Relaxed structures: Fm-3m NiSi2(110) on Fm-3m TiC(100)

4 cells of NiSi2(110) on 9 of TiC(100), with [1-11] along [011]; the film is strained by +4.6% and −1.4% in the plane and −0.9% along its normal. The learned potential PET-MAD placed the film on the substrate, for up to three pairs of terminations. DFT then relaxed up to 6 Å on each side of the interface, with the rest of the substrate held and the rest of the film rigid, and the same atoms of each slab alone.

The interface (54 C, 28 Ni, 56 Si and 54 Ti atoms), relaxed in r2SCAN+rVV10:
192
Lattice="-9.1767 0 0 -3.0589 -9.1767 0 0 0 38.4" pbc="T T F"
C -9.178 -6.118 7.173
C -6.119 -6.118 7.173
C -3.06 -6.118 7.173
C -9.178 -3.059 7.173
C -6.119 -3.059 7.173
C -3.06 -3.059 7.173
C -6.119 0 7.173
C -3.06 0 7.173
C -0.001 0 7.173
Ti -10.708 -7.647 7.274
Ti -7.649 -7.647 7.274
Ti -4.59 -7.647 7.274
Ti -7.649 -4.588 7.274
Ti -4.59 -4.588 7.274
Ti -1.531 -4.588 7.274
Ti -7.649 -1.529 7.274
Ti -4.59 -1.529 7.274
Ti -1.531 -1.529 7.274
C -10.708 -7.648 9.347
C -7.649 -7.648 9.347
C -4.59 -7.648 9.347
C -7.649 -4.589 9.347
C -4.59 -4.589 9.347
C -1.531 -4.589 9.347
C -7.649 -1.53 9.347
C -4.59 -1.53 9.347
C -1.531 -1.53 9.347
Ti -9.178 -9.175 9.363
Ti -6.119 -9.175 9.363
Ti -3.06 -9.175 9.363
Ti -9.178 -6.116 9.363
Ti -6.119 -6.116 9.363
Ti -3.06 -6.116 9.363
Ti -9.178 -3.057 9.363
Ti -6.119 -3.057 9.363
Ti -3.06 -3.057 9.363
Ti -10.707 -7.645 11.508
Ti -7.648 -7.645 11.508
Ti -4.589 -7.645 11.508
C -9.177 -6.119 11.5
C -6.118 -6.119 11.5
C -3.059 -6.119 11.5
Ti -7.648 -4.586 11.508
Ti -4.589 -4.586 11.508
Ti -1.53 -4.586 11.508
C -9.177 -3.06 11.5
C -6.118 -3.06 11.5
C -3.059 -3.06 11.5
Ti -7.648 -1.527 11.508
Ti -4.589 -1.527 11.508
Ti -1.53 -1.527 11.508
C -6.118 -0.001 11.5
C -3.059 -0.001 11.5
C 0 -0.001 11.5
Ti -9.18 -9.171 13.648
Ti -6.114 -9.167 13.639
Ti -3.062 -9.169 13.646
Ti -9.175 -3.065 13.646
Ti -6.123 -3.067 13.639
Ti -3.057 -3.063 13.648
C -7.647 -7.652 13.67
C -4.589 -7.652 13.676
C -10.706 -7.646 13.675
Ti -9.179 -6.116 13.654
Ti -6.119 -6.117 13.658
Ti -3.058 -6.118 13.654
C -7.648 -4.582 13.676
C -4.589 -4.583 13.67
C -1.531 -4.588 13.675
C -7.648 -1.531 13.688
C -4.589 -1.529 13.691
C -1.53 -1.526 13.688
Ti -4.589 -1.529 15.731
Ti -7.645 -7.654 15.797
Ti -10.701 -7.642 15.788
Ti -4.591 -7.649 15.791
C -9.171 -6.114 15.832
C -6.118 -6.117 15.793
C -3.066 -6.121 15.832
Ti -7.646 -4.586 15.791
Ti -4.592 -4.58 15.797
Ti -1.536 -4.593 15.789
C -9.181 -3.047 15.839
C -3.055 -3.04 15.839
Ti -7.646 -1.53 15.773
Ti -1.532 -1.528 15.773
C -9.174 -0.011 15.839
C -6.122 -0.018 15.838
C -6.114 -3.036 15.898
C -3.064 -0.022 15.898
Ti -6.118 -6.118 17.829
Ti -12.216 -9.144 17.867
Ti -9.19 -9.133 17.886
Ti -6.121 -9.145 17.95
C -7.651 -7.649 17.925
Ti -9.142 -6.107 17.87
Ti -3.095 -6.128 17.869
C -4.586 -4.587 17.925
Ti -9.197 -3.091 17.867
Ti -6.116 -3.091 17.95
Ti -3.047 -3.103 17.886
C -10.684 -7.613 18.061
C -4.598 -7.647 18.082
C -7.639 -4.588 18.082
C -1.553 -4.622 18.062
C -7.675 -1.547 18.284
C -1.503 -1.511 18.287
C -4.589 -1.53 18.633
Si -10.115 -7.429 19.904
Ni -7.625 -7.394 19.898
Si -5.12 -7.263 19.898
Si -7.118 -4.974 19.898
Ni -4.612 -4.843 19.898
Si -2.123 -4.809 19.905
Ni -1.559 -2.617 20.15
Si -0.8 -0.525 20.149
Ni -7.62 -0.446 20.149
Si -3.917 -2.604 20.172
Si -8.38 -2.538 20.151
Si -5.261 -0.458 20.171
Ni -4.607 -8.355 21.848
Si -8.372 -6.158 21.792
Ni -10.707 -6.12 21.767
Si -3.866 -6.082 21.792
Ni -7.632 -3.885 21.849
Si -11.446 -8.356 21.904
Si -6.921 -8.408 21.873
Si -9.969 -3.885 21.904
Si -5.317 -3.832 21.873
Si -6.896 -1.6 21.963
Ni -4.59 -1.531 22.026
Si -2.284 -1.463 21.963
Si -9.995 -7.292 23.725
Si -2.245 -4.95 23.725
Ni -7.666 -7.261 23.77
Si -5.324 -7.217 23.751
Si -6.916 -5.025 23.751
Ni -4.574 -4.981 23.77
Si -8.375 -2.673 23.761
Si -3.838 -2.745 23.813
Ni -1.516 -2.674 23.783
Ni -7.666 -0.391 23.783
Si -0.806 -0.392 23.761
Si -5.343 -0.319 23.814
Si -11.45 -8.385 25.644
Si -6.908 -8.445 25.643
Ni -4.59 -8.416 25.644
Si -3.849 -6.151 25.643
Ni -10.708 -6.121 25.644
Si -8.392 -6.091 25.644
Si -9.967 -3.857 25.643
Ni -7.649 -3.827 25.644
Si -5.333 -3.796 25.644
Si -6.908 -1.563 25.643
Ni -4.59 -1.533 25.644
Si -2.274 -1.502 25.644
Si -9.958 -7.317 27.503
Ni -7.649 -7.267 27.517
Si -5.339 -7.216 27.502
Si -6.899 -5.023 27.503
Ni -4.59 -4.972 27.517
Si -2.28 -4.922 27.502
Si -3.84 -2.729 27.503
Ni -1.531 -2.678 27.517
Si -8.398 -2.628 27.502
Ni -7.649 -0.384 27.517
Si -0.781 -0.435 27.503
Si -5.339 -0.334 27.502
Ni -4.59 -8.412 29.276
Ni -10.708 -6.118 29.276
Ni -7.649 -3.824 29.276
Ni -4.59 -1.53 29.276
Si -6.902 -8.457 29.434
Si -11.454 -8.367 29.438
Si -3.843 -6.162 29.434
Si -8.395 -6.073 29.438
Si -9.961 -3.868 29.434
Si -5.336 -3.779 29.438
Si -6.902 -1.574 29.434
Si -2.277 -1.485 29.438
Ni -7.646 -7.264 31.189
Ni -4.587 -4.97 31.189
Ni -1.528 -2.676 31.189
Ni -7.646 -0.382 31.189
Si -5.291 -7.323 31.304
Si -10 -7.202 31.304
Si -2.232 -5.029 31.304
Si -6.941 -4.908 31.304
Si -8.35 -2.735 31.304
Si -3.883 -2.614 31.304
Si -5.291 -0.44 31.304
Si -0.824 -0.32 31.304

The strained slab of Fm-3m NiSi2(110) alone (28 Ni and 56 Si atoms), relaxed in r2SCAN+rVV10:
84
Lattice="-9.1767 0 0 -3.0589 -9.1767 0 0 0 25.6" pbc="T T F"
Si -5.291 -7.348 7.144
Si -10.007 -7.194 7.143
Si -2.232 -5.053 7.144
Si -6.948 -4.9 7.143
Si -8.35 -2.759 7.144
Si -3.889 -2.606 7.143
Si -5.291 -0.465 7.143
Si -0.83 -0.311 7.143
Ni -7.649 -7.271 7.239
Ni -4.59 -4.977 7.239
Ni -1.531 -2.683 7.239
Ni -7.649 -0.389 7.24
Si -6.911 -8.452 9.002
Si -11.446 -8.385 9.001
Si -3.852 -6.158 9.001
Si -8.387 -6.09 9.001
Si -9.97 -3.864 9.002
Si -5.328 -3.796 9.002
Si -6.911 -1.569 9.002
Si -2.269 -1.502 9.001
Ni -4.59 -8.418 9.156
Ni -10.708 -6.124 9.156
Ni -7.649 -3.83 9.156
Ni -4.59 -1.536 9.156
Si -9.968 -7.316 10.94
Ni -7.65 -7.272 10.926
Si -5.332 -7.228 10.94
Si -6.909 -5.022 10.94
Ni -4.591 -4.978 10.926
Si -2.273 -4.934 10.94
Si -3.85 -2.728 10.94
Ni -1.532 -2.684 10.926
Si -8.39 -2.64 10.941
Ni -7.65 -0.39 10.926
Si -0.791 -0.434 10.94
Si -5.332 -0.345 10.941
Si -6.909 -8.451 12.802
Si -11.451 -8.39 12.803
Ni -4.591 -8.421 12.803
Si -3.85 -6.156 12.802
Ni -10.709 -6.127 12.803
Si -8.393 -6.096 12.803
Si -9.968 -3.862 12.802
Ni -7.65 -3.833 12.803
Si -5.334 -3.802 12.803
Si -6.909 -1.568 12.802
Ni -4.591 -1.538 12.803
Si -2.275 -1.508 12.803
Si -9.959 -7.323 14.662
Ni -7.65 -7.272 14.676
Si -5.34 -7.221 14.661
Si -6.9 -5.029 14.662
Ni -4.591 -4.978 14.676
Si -2.281 -4.927 14.661
Si -3.841 -2.734 14.662
Ni -1.532 -2.683 14.676
Si -8.399 -2.633 14.661
Ni -7.65 -0.389 14.676
Si -0.782 -0.44 14.662
Si -5.34 -0.339 14.661
Ni -4.591 -8.417 16.434
Ni -10.709 -6.123 16.434
Ni -7.65 -3.829 16.434
Ni -4.591 -1.535 16.434
Si -6.903 -8.462 16.593
Si -11.455 -8.373 16.597
Si -3.845 -6.168 16.593
Si -8.396 -6.078 16.597
Si -9.962 -3.873 16.593
Si -5.337 -3.784 16.597
Si -6.903 -1.579 16.593
Si -2.278 -1.49 16.597
Ni -7.647 -7.27 18.348
Ni -4.588 -4.976 18.348
Ni -1.529 -2.681 18.348
Ni -7.647 -0.387 18.348
Si -5.292 -7.328 18.463
Si -10.002 -7.208 18.463
Si -2.233 -5.034 18.463
Si -6.943 -4.913 18.463
Si -8.351 -2.74 18.463
Si -3.884 -2.619 18.463
Si -5.292 -0.446 18.463
Si -0.825 -0.325 18.463
